Relaxed structures: Fd-3m MgAl2O4(110) on Pm-3m BaSnO3(110)

1 cell of MgAl2O4(110) on 2 of BaSnO3(110), with [1-10] along [1-10]; the film is strained by +2.3% and +2.3% in the plane and −1.1% along its normal. The learned potential PET-MAD placed the film on the substrate, for up to three pairs of terminations. DFT then relaxed up to 6 Å on each side of the interface, with the rest of the substrate held and the rest of the film rigid, and the same atoms of each slab alone.

The interface (28 Al, 14 Ba, 14 Mg, 98 O and 14 Sn atoms), relaxed in r2SCAN+rVV10:
168
Lattice="0 5.8312 0 -8.2465 0 0 0 0 53.76" pbc="T T F"
O -6.184 4.471 6.806
O -2.061 4.471 6.806
Ba -8.245 5.684 7.815
Ba -4.122 5.684 7.815
O -8.245 2.621 7.958
O -4.122 2.621 7.958
Sn -6.183 2.974 8.055
Sn -2.06 2.974 8.055
O -6.185 1.304 9.254
O -2.061 1.304 9.254
O -6.188 4.23 9.627
O -2.065 4.23 9.627
O -4.124 0.017 10.886
O -0.001 0.017 10.886
Ba -4.126 2.889 10.936
Ba -0.003 2.889 10.936
Sn -6.185 5.826 10.89
Sn -2.062 5.826 10.89
O -6.185 1.458 12.358
O -2.062 1.458 12.358
O -6.185 4.373 12.358
O -2.062 4.373 12.358
Ba -4.123 0 13.816
Ba 0 0 13.816
Sn -6.185 2.916 13.816
O -4.123 2.916 13.816
Sn -2.062 2.916 13.816
O 0 2.916 13.816
O -6.185 1.458 15.274
O -2.062 1.458 15.274
O -6.185 4.373 15.274
O -2.062 4.373 15.274
Sn -6.185 0 16.732
O -4.123 0 16.732
Sn -2.062 0 16.732
O 0 0 16.732
Ba -4.123 2.916 16.732
Ba 0 2.916 16.732
O -6.185 1.458 18.19
O -2.062 1.458 18.19
O -6.185 4.373 18.19
O -2.062 4.373 18.19
Ba -4.123 0 19.648
Ba 0 0 19.648
Sn -6.185 2.916 19.648
O -4.123 2.916 19.648
Sn -2.062 2.916 19.648
O 0 2.916 19.648
O -6.185 1.458 21.105
O -2.062 1.458 21.105
O -6.185 4.373 21.105
O -2.062 4.373 21.105
O -4.129 0.017 22.539
Ba -4.122 2.881 22.518
Sn -6.205 0.001 22.576
Ba -8.245 2.9 22.557
O -8.242 5.801 22.553
Sn -2.042 5.83 22.566
O -2.151 4.275 23.895
O -6.095 4.315 23.971
O -6.179 1.405 24.102
O -2.069 1.4 24.073
Ba -4.13 5.67 25.305
O -8.231 2.886 25.405
Sn -1.995 2.962 25.444
Sn -6.233 2.952 25.475
O -4.13 2.705 25.611
Ba -0.041 5.775 25.887
O -2.195 4.539 26.684
O -6.065 4.45 26.902
O -2.222 1.692 27.03
O -5.933 1.787 27.173
Al -3.981 2.076 27.344
Mg -2.975 4.9 28.43
O -7.964 0.458 28.53
O -4.195 0.661 28.501
Mg -0.908 2.018 28.52
Al -6.178 3.504 28.518
Al -6.147 0.62 28.632
O -4.179 3.315 28.584
O -7.98 3.512 28.66
O -6.168 4.956 29.697
O -5.938 2.036 29.799
Al -8.2 4.919 29.813
Al -4.038 2.03 29.995
O -1.868 4.945 30.027
O -2.123 2.026 30.058
O -0.05 0.406 31.305
Al -1.964 0.569 31.322
O -3.916 0.727 31.336
Mg -7.196 2.045 31.316
O -3.912 3.335 31.345
Al -1.965 3.494 31.331
O -0.057 3.664 31.346
Mg -5.047 4.942 31.318
O -2.103 2.037 32.587
O -1.864 4.952 32.587
Al -4.044 2.035 32.73
Al -8.168 4.951 32.73
O -5.987 2.036 32.873
O -6.226 4.952 32.873
O -8.037 0.416 34.139
Al -6.106 0.578 34.139
O -4.175 0.74 34.139
Mg -0.923 2.034 34.14
O -4.173 3.334 34.139
Al -6.108 3.494 34.14
O -8.042 3.652 34.139
Mg -3.043 4.953 34.14
O -5.987 2.036 35.406
O -6.226 4.953 35.406
Al -4.045 2.035 35.549
Al -8.168 4.951 35.549
O -2.102 2.036 35.692
O -1.863 4.951 35.692
O -0.05 0.418 36.958
Al -1.984 0.578 36.959
O -3.918 0.737 36.957
Mg -7.166 2.037 36.959
O -3.914 3.331 36.958
Al -1.983 3.493 36.958
O -0.051 3.655 36.958
Mg -5.046 4.949 36.958
O -2.103 2.037 38.225
O -1.864 4.952 38.225
Al -4.044 2.035 38.368
Al -8.168 4.951 38.368
O -5.987 2.036 38.511
O -6.226 4.952 38.511
O -8.037 0.416 39.777
Al -6.106 0.578 39.777
O -4.175 0.74 39.777
Mg -0.923 2.034 39.777
O -4.173 3.334 39.777
Al -6.108 3.494 39.778
O -8.042 3.652 39.776
Mg -3.043 4.953 39.778
O -5.987 2.036 41.044
O -6.226 4.953 41.044
Al -4.045 2.035 41.187
Al -8.168 4.951 41.187
O -2.102 2.036 41.33
O -1.863 4.951 41.33
Mg -7.252 2.036 42.545
O -0.057 0.4 42.585
Al -1.949 0.58 42.596
O -3.904 0.721 42.564
O -3.903 3.35 42.563
Al -1.949 3.491 42.596
O -0.056 3.673 42.585
Mg -5.07 4.95 42.612
Al -4.013 2.036 43.883
O -2.119 2.037 43.885
O -1.864 4.951 43.898
O -5.936 2.034 43.976
Al -8.216 4.953 44.151
O -6.182 4.955 44.287
Al -6.216 0.724 45.246
Al -6.215 3.349 45.242
O -7.988 0.531 45.323
O -4.251 0.669 45.326
O -4.257 3.404 45.318
O -7.987 3.543 45.321
Mg -3.11 4.949 45.336
Mg -0.981 2.039 45.661
Al -4.074 2.041 46.516
O -5.897 2.037 46.582
O -2.451 2.06 46.97

The strained slab of Fd-3m MgAl2O4(110) alone (28 Al, 14 Mg and 56 O atoms), relaxed in r2SCAN+rVV10:
98
Lattice="0 5.8312 0 -8.2465 0 0 0 0 33.6" pbc="T T F"
O -2.465 2.017 6.786
O -5.909 2.004 7.169
Al -4.089 2.006 7.237
Mg -0.988 2.005 8.077
O -8 0.496 8.434
O -4.258 0.642 8.436
O -4.262 3.364 8.441
O -7.999 3.511 8.435
Mg -3.121 4.916 8.416
Al -6.231 0.693 8.507
Al -6.231 3.313 8.509
O -6.189 4.919 9.468
Al -8.223 4.919 9.604
O -5.948 2.001 9.777
Al -4.021 2.002 9.864
O -2.124 2.002 9.871
O -1.878 4.918 9.857
Mg -5.076 4.917 11.142
O -0.064 0.363 11.17
Al -1.957 0.548 11.16
O -3.911 0.688 11.19
Mg -7.259 2.002 11.214
O -3.911 3.315 11.19
Al -1.958 3.457 11.16
O -0.064 3.641 11.17
O -2.109 2.003 12.429
O -1.87 4.918 12.428
Al -4.05 2.001 12.571
Al -8.174 4.917 12.572
O -5.992 2.002 12.715
O -6.231 4.918 12.714
O -8.043 0.382 13.98
Al -6.112 0.544 13.981
O -4.18 0.706 13.981
Mg -0.929 2 13.981
O -4.179 3.3 13.98
Al -6.113 3.46 13.981
O -8.047 3.618 13.98
Mg -3.049 4.919 13.982
O -5.993 2.002 15.247
O -6.232 4.919 15.248
Al -4.051 2.001 15.391
Al -8.173 4.917 15.39
O -2.108 2.002 15.533
O -1.869 4.917 15.534
O -0.056 0.384 16.799
Al -1.99 0.544 16.8
O -3.924 0.703 16.799
Mg -7.172 2.003 16.801
O -3.92 3.297 16.799
Al -1.989 3.459 16.8
O -0.057 3.621 16.8
Mg -5.052 4.915 16.8
O -2.109 2.003 18.067
O -1.87 4.918 18.066
Al -4.05 2.001 18.209
Al -8.174 4.917 18.21
O -5.992 2.002 18.353
O -6.231 4.918 18.352
O -8.043 0.382 19.618
Al -6.112 0.544 19.619
O -4.18 0.706 19.619
Mg -0.929 2 19.619
O -4.179 3.3 19.618
Al -6.113 3.46 19.619
O -8.047 3.618 19.618
Mg -3.049 4.919 19.62
O -5.993 2.002 20.885
O -6.232 4.919 20.886
Al -4.051 2.001 21.029
Al -8.173 4.917 21.028
O -2.108 2.002 21.171
O -1.869 4.917 21.172
O -0.063 0.366 22.426
Al -1.955 0.546 22.438
O -3.91 0.687 22.406
Mg -7.257 2.002 22.386
O -3.909 3.316 22.404
Al -1.954 3.457 22.437
O -0.062 3.639 22.427
Mg -5.076 4.916 22.454
Al -4.019 2.002 23.724
O -2.125 2.003 23.727
O -1.87 4.917 23.739
O -5.942 2 23.818
Al -8.222 4.919 23.993
O -6.188 4.921 24.129
Al -6.221 0.69 25.087
Al -6.221 3.315 25.083
O -7.994 0.497 25.164
O -4.257 0.635 25.168
O -4.263 3.37 25.159
O -7.992 3.509 25.163
Mg -3.116 4.915 25.178
Mg -0.986 2.005 25.503
O -5.903 2.002 26.424
Al -4.08 2.006 26.357
O -2.457 2.026 26.812
